Relaxed surfaces of Hf2Si3 (Pmmn)

Miller indices refer to the conventional cell with roughly a = 3.7 Å, b = 3.7 Å, c = 12.2 Å. A slab's termination, or an adsorbate's site, needn't be the most stable one. Unless it was free, the lattice is the bulk crystal's, which may come from another functional.

A (001) slab (4 Hf and 6 Si atoms), relaxed in r2SCAN+rVV10 with the first 3 atoms held:
10
Lattice="3.6549 0 0 0 3.6779 0 0 0 25.6346" pbc="T T F"
Si 0.914 2.758 10.845
Si 2.741 2.758 12.392
Hf 0.914 0.919 13.164
Si 2.741 0.919 7.516
Hf 0.914 2.758 8.107
Hf 2.741 0.919 10.234
Si 2.741 0.919 15.262
Si 0.914 2.758 15.256
Hf 2.741 2.758 17.356
Si 0.914 0.919 17.905

A (112) slab (20 Hf and 30 Si atoms), relaxed in r2SCAN+rVV10:
50
Lattice="5.1851 0 0 -0.0325 13.2397 0 0 0 25.8516" pbc="T T F"
Si 1.268 7.11 7.351
Si 5.1 5.209 7.868
Hf 3.805 7.629 7.859
Hf 2.511 4.52 7.975
Si 5.146 12.138 8.025
Si 1.28 1.988 8.202
Si 3.824 2.015 8.182
Si 3.794 10.248 8.468
Hf 1.205 9.579 8.574
Hf 2.552 12.815 8.594
Si 3.876 6.023 9.908
Hf 1.268 6.672 10.124
Hf 5.155 3.485 10.19
Si 1.29 1.026 10.542
Si 3.86 1.032 10.545
Si 2.564 4.111 10.53
Si 2.579 11.032 10.52
Hf 5.145 11.803 10.846
Hf 3.855 8.588 10.886
Si 1.258 9.181 11.178
Si 1.277 5.065 12.306
Hf 3.867 5.663 12.543
Hf 2.596 2.445 12.614
Si 1.284 0.009 12.94
Si 0.002 3.129 12.891
Si 3.869 13.23 12.912
Si 5.15 10.111 12.961
Hf 2.556 10.795 13.237
Hf 1.285 7.577 13.309
Si 3.876 8.174 13.546
Si 3.895 4.059 14.674
Hf 0.007 1.437 15.006
Hf 1.298 4.652 14.966
Si 2.573 2.207 15.331
Si 2.589 9.128 15.322
Si 1.292 12.208 15.307
Si 3.863 12.213 15.31
Hf 3.885 6.567 15.728
Hf -0.002 9.754 15.662
Si 1.276 7.217 15.943
Hf 2.601 0.425 17.258
Hf 3.948 3.661 17.278
Si 1.359 2.992 17.383
Si 3.872 11.252 17.65
Si 1.329 11.225 17.669
Si 0.007 1.101 17.826
Hf 2.642 8.72 17.876
Hf 1.348 5.61 17.992
Si 0.053 8.031 17.984
Si 3.885 6.13 18.501

A (011) slab (12 Hf and 18 Si atoms), relaxed in r2SCAN+rVV10:
30
Lattice="3.6779 0 0 0 12.7186 0 0 0 25.6025" pbc="T T F"
Si 2.758 4.356 7.481
Hf 0.919 6.14 8.274
Si 2.758 0.698 8.51
Si 0.919 8.921 8.791
Hf 0.919 2.86 9.01
Hf 2.758 10.952 9.601
Si 2.758 4.993 9.736
Si 0.919 0.286 10.089
Hf 2.758 7.633 10.444
Si 2.758 2.949 10.989
Si 0.919 9.659 11.036
Hf 0.919 5.109 11.632
Si 2.758 12.441 11.948
Si 0.919 7.722 12.411
Hf 0.919 1.763 12.577
Hf 2.758 9.905 13.025
Si 2.758 3.946 13.192
Si 0.919 11.946 13.655
Hf 2.758 6.559 13.971
Si 2.758 2.009 14.567
Si 0.919 8.719 14.614
Hf 0.919 4.035 15.158
Si 2.758 11.382 15.513
Si 0.919 6.675 15.867
Hf 0.919 0.716 16.002
Hf 2.758 8.808 16.593
Si 2.758 2.748 16.812
Si 0.919 10.97 17.093
Hf 2.758 5.529 17.328
Si 0.919 7.313 18.122

A (111) slab (40 Hf and 60 Si atoms), relaxed in r2SCAN+rVV10:
100
Lattice="10.3703 0 0 2.5763 12.4549 0 0 0 27.6795" pbc="T T F"
Si 9.018 0.559 7.778
Si 1.191 0.685 7.799
Si 5.204 9.915 8.038
Si 10.351 9.907 7.998
Si 1.305 4.816 8.262
Si 6.5 4.871 8.266
Hf 7.783 10.591 8.494
Hf 2.57 10.728 8.452
Hf 3.854 5.456 8.643
Hf 9.053 5.413 8.667
Si 3.823 8.141 8.754
Si 9.013 8.095 8.797
Si 10.339 2.906 8.946
Hf 6.423 7.5 9.021
Hf 11.607 7.493 9
Si 5.151 3.105 9.122
Hf 2.566 2.367 9.298
Hf 7.748 2.389 9.268
Si 3.896 0.017 10.014
Si 6.462 0.014 10.05
Si 3.883 12.446 10.12
Si 11.658 12.449 10.124
Si 2.61 9.285 10.65
Si 7.804 9.275 10.697
Hf 10.361 10.088 10.84
Hf 5.186 10.099 10.851
Si 9.114 4.23 10.955
Si 3.92 4.265 10.964
Hf 1.305 4.927 11.059
Hf 6.496 4.935 11.071
Hf 9.073 6.948 11.481
Hf 3.888 6.962 11.466
Si 11.658 7.581 11.637
Si 6.471 7.578 11.656
Hf 5.186 1.819 11.75
Hf 10.379 1.817 11.764
Si 2.592 2.53 11.925
Si 7.777 2.52 11.913
Si 6.485 11.924 12.542
Si 9.074 11.905 12.548
Si 3.897 11.904 12.603
Si 11.651 11.915 12.614
Si 5.189 8.837 13.226
Si 10.374 8.833 13.223
Hf 2.59 9.579 13.385
Hf 7.781 9.579 13.404
Si 1.317 3.779 13.515
Si 6.503 3.777 13.511
Hf 3.91 4.41 13.637
Hf 9.087 4.409 13.629
Hf 11.678 6.426 14.042
Hf 6.501 6.427 14.051
Si 3.901 7.057 14.164
Si 9.085 7.059 14.169
Hf 2.628 1.257 14.295
Hf 7.807 1.257 14.276
Si 5.214 2.003 14.456
Si 10.399 1.999 14.453
Si 3.897 11.386 15.076
Si 6.513 11.376 15.065
Si 9.091 11.386 15.132
Si 11.679 11.367 15.137
Si 2.625 8.306 15.754
Si 7.811 8.316 15.766
Hf 5.209 9.019 15.915
Hf 10.401 9.017 15.929
Si 3.93 3.255 16.042
Si 9.117 3.258 16.024
Hf 1.33 3.874 16.214
Hf 6.515 3.888 16.199
Hf 3.913 5.909 16.621
Hf 9.092 5.901 16.609
Si 6.474 6.606 16.724
Si 11.667 6.571 16.716
Hf 5.227 0.748 16.839
Hf 10.402 0.737 16.829
Si 2.608 1.551 17.029
Si 7.783 1.561 16.982
Si 3.911 10.845 17.56
Si 6.506 10.842 17.556
Si 9.126 10.822 17.63
Si 11.691 10.819 17.666
Hf 7.84 8.447 18.412
Hf 2.652 8.469 18.381
Si 10.437 7.731 18.558
Hf 3.981 3.343 18.679
Hf 9.165 3.336 18.659
Si 5.249 7.93 18.733
Si 1.395 2.695 18.926
Si 6.575 2.741 18.882
Hf 1.364 5.38 19.037
Hf 6.535 5.423 19.013
Hf 2.648 0.108 19.227
Hf 7.805 0.245 19.186
Si 3.913 6.02 19.417
Si 9.088 5.965 19.413
Si 10.384 0.921 19.641
Si 5.237 0.929 19.682
Si 4.027 10.151 19.881
Si 6.57 10.277 19.901

A (010) slab (12 Hf and 18 Si atoms), relaxed in r2SCAN+rVV10:
30
Lattice="3.6779 0 0 0 12.1821 0 0 0 24.1373" pbc="T T F"
Si 0.919 3.165 7.357
Si 2.758 7.943 7.386
Hf 2.758 5.123 7.624
Hf 0.919 10.039 7.624
Si 2.758 12.118 7.616
Hf 2.758 2.157 9.204
Si 0.919 4.442 9.328
Hf 0.919 7.166 9.318
Si 2.758 9.303 9.349
Si 0.919 12.166 9.269
Si 0.919 2.861 11.104
Hf 2.758 5.063 11.137
Si 2.758 0.016 11.174
Si 2.758 7.787 11.172
Hf 0.919 10.071 11.197
Hf 2.758 2.111 12.94
Si 0.919 4.395 12.965
Hf 0.919 7.119 13
Si 2.758 9.321 13.033
Si 0.919 12.166 12.963
Si 0.919 2.879 14.788
Hf 2.758 5.016 14.82
Si 2.758 7.741 14.809
Si 2.758 0.016 14.868
Hf 0.919 10.025 14.934
Si 0.919 0.064 16.521
Hf 2.758 2.143 16.513
Hf 0.919 7.059 16.513
Si 0.919 4.239 16.751
Si 2.758 9.017 16.781

A (110) slab (16 Hf and 24 Si atoms), relaxed in r2SCAN+rVV10 with the first 20 atoms held:
40
Lattice="5.1851 0 0 0 12.1821 0 0 0 24.0738" pbc="T T F"
Hf 2.584 2.099 10.093
Si 5.177 2.871 10.093
Si 2.584 9.311 10.093
Hf 5.177 10.083 10.093
Si 1.296 0.002 11.389
Si 3.889 4.419 11.389
Hf 1.296 5.058 11.389
Hf 3.889 7.124 11.389
Si 1.296 7.763 11.389
Si 3.889 12.18 11.389
Hf 0.008 2.099 12.685
Si 2.601 2.871 12.685
Si 0.008 9.311 12.685
Hf 2.601 10.083 12.685
Si 3.905 0.002 13.981
Si 1.313 4.419 13.981
Hf 3.905 5.058 13.981
Hf 1.313 7.124 13.981
Si 3.905 7.763 13.981
Si 1.313 12.18 13.981
Si 2.589 2.915 7.364
Si 5.181 9.267 7.364
Hf 5.171 2.133 7.653
Hf 2.578 10.049 7.653
Si 1.232 4.476 8.517
Si 3.824 7.706 8.517
Si 1.271 0.004 8.773
Hf 3.832 4.997 8.826
Hf 1.239 7.185 8.826
Si 3.863 12.179 8.773
Hf 2.669 2.149 15.291
Hf 0.076 10.033 15.291
Si 0.085 2.821 15.557
Si 2.678 9.362 15.557
Si 4.049 0.075 16.393
Si 1.456 12.107 16.393
Hf 1.367 5.099 16.472
Hf 3.959 7.083 16.472
Si 3.916 4.4 16.742
Si 1.323 7.782 16.742

A (113) slab (20 Hf and 30 Si atoms), relaxed in r2SCAN+rVV10:
50
Lattice="5.1851 0 0 2.5438 14.4532 0 0 0 25.9278" pbc="T T F"
Si 3.888 6.638 7.548
Hf 5.139 4.082 7.76
Si 2.559 4.644 7.777
Hf 1.25 7.005 8.159
Si 5.219 1.506 8.41
Si 2.597 11.384 9.03
Hf 3.835 8.822 9.17
Si 6.416 9.479 9.179
Hf 2.573 2.481 9.748
Hf 5.177 11.964 9.695
Si 3.887 14.368 9.689
Si 6.396 14.405 9.687
Si 1.342 5.105 9.921
Si 5.171 3.192 10.224
Hf 3.908 5.671 10.213
Hf 6.475 7.442 11.294
Si 5.194 9.916 11.358
Si 3.877 7.979 11.677
Hf 2.573 10.608 11.756
Hf 5.192 1.05 11.93
Si 3.88 13.044 11.897
Si 6.438 13.054 11.905
Si 3.861 3.7 12.111
Si 2.598 1.671 12.325
Hf 1.287 4.244 12.426
Hf 3.898 6.024 13.502
Si 2.587 8.597 13.603
Si 1.324 6.568 13.816
Hf 5.178 9.218 13.997
Si 3.849 11.678 14.03
Si 6.476 11.667 14.023
Hf 5.156 14.113 14.171
Si 1.308 2.289 14.251
Si 5.176 0.352 14.569
Hf 3.895 2.826 14.634
Hf 1.277 4.597 15.715
Si 5.199 7.076 15.704
Si 3.843 5.163 16.006
Hf 2.612 7.787 16.18
Si 6.519 10.316 16.241
Si 3.842 10.353 16.239
Hf 2.552 12.757 16.233
Si 3.954 0.788 16.749
Hf 1.35 1.446 16.758
Si 5.132 13.337 16.898
Si 5.151 8.762 17.518
Hf 3.935 3.263 17.769
Si 2.627 5.623 18.151
Hf 5.231 6.186 18.168
Si 1.297 3.63 18.38

A (012) slab (16 Hf and 24 Si atoms), relaxed in r2SCAN+rVV10:
40
Lattice="3.6779 0 0 0 14.207 0 0 0 27.3821" pbc="T T F"
Si 0.919 11.159 7.52
Si 2.758 5.01 8.135
Si 2.758 1.286 8.272
Hf 2.758 9.517 8.72
Hf 2.758 12.857 8.753
Hf 0.919 6.635 9.244
Hf 0.919 3.26 9.282
Si 0.919 0.512 9.715
Si 0.919 11.25 9.86
Si 2.758 5.153 10.467
Si 0.919 8.974 10.565
Si 2.758 2.872 11.217
Si 2.758 13.726 11.368
Hf 2.758 7.504 11.845
Hf 2.758 10.997 11.813
Hf 0.919 4.801 12.373
Hf 0.919 1.332 12.471
Si 0.919 9.379 12.948
Si 0.919 12.819 12.904
Si 2.758 3.303 13.602
Si 0.919 7.143 13.78
Si 2.758 1.067 14.435
Si 2.758 11.834 14.478
Hf 2.758 9.114 14.911
Hf 2.758 5.644 15.009
Hf 0.919 2.942 15.537
Hf 0.919 13.656 15.569
Si 0.919 10.926 16.014
Si 0.919 7.574 16.165
Si 2.758 1.472 16.817
Si 0.919 5.293 16.915
Si 2.758 13.403 17.522
Si 2.758 9.934 17.667
Hf 2.758 3.811 18.138
Hf 2.758 7.186 18.1
Hf 0.919 11.796 18.629
Hf 0.919 0.929 18.662
Si 0.919 9.16 19.11
Si 0.919 5.436 19.247
Si 2.758 13.494 19.862
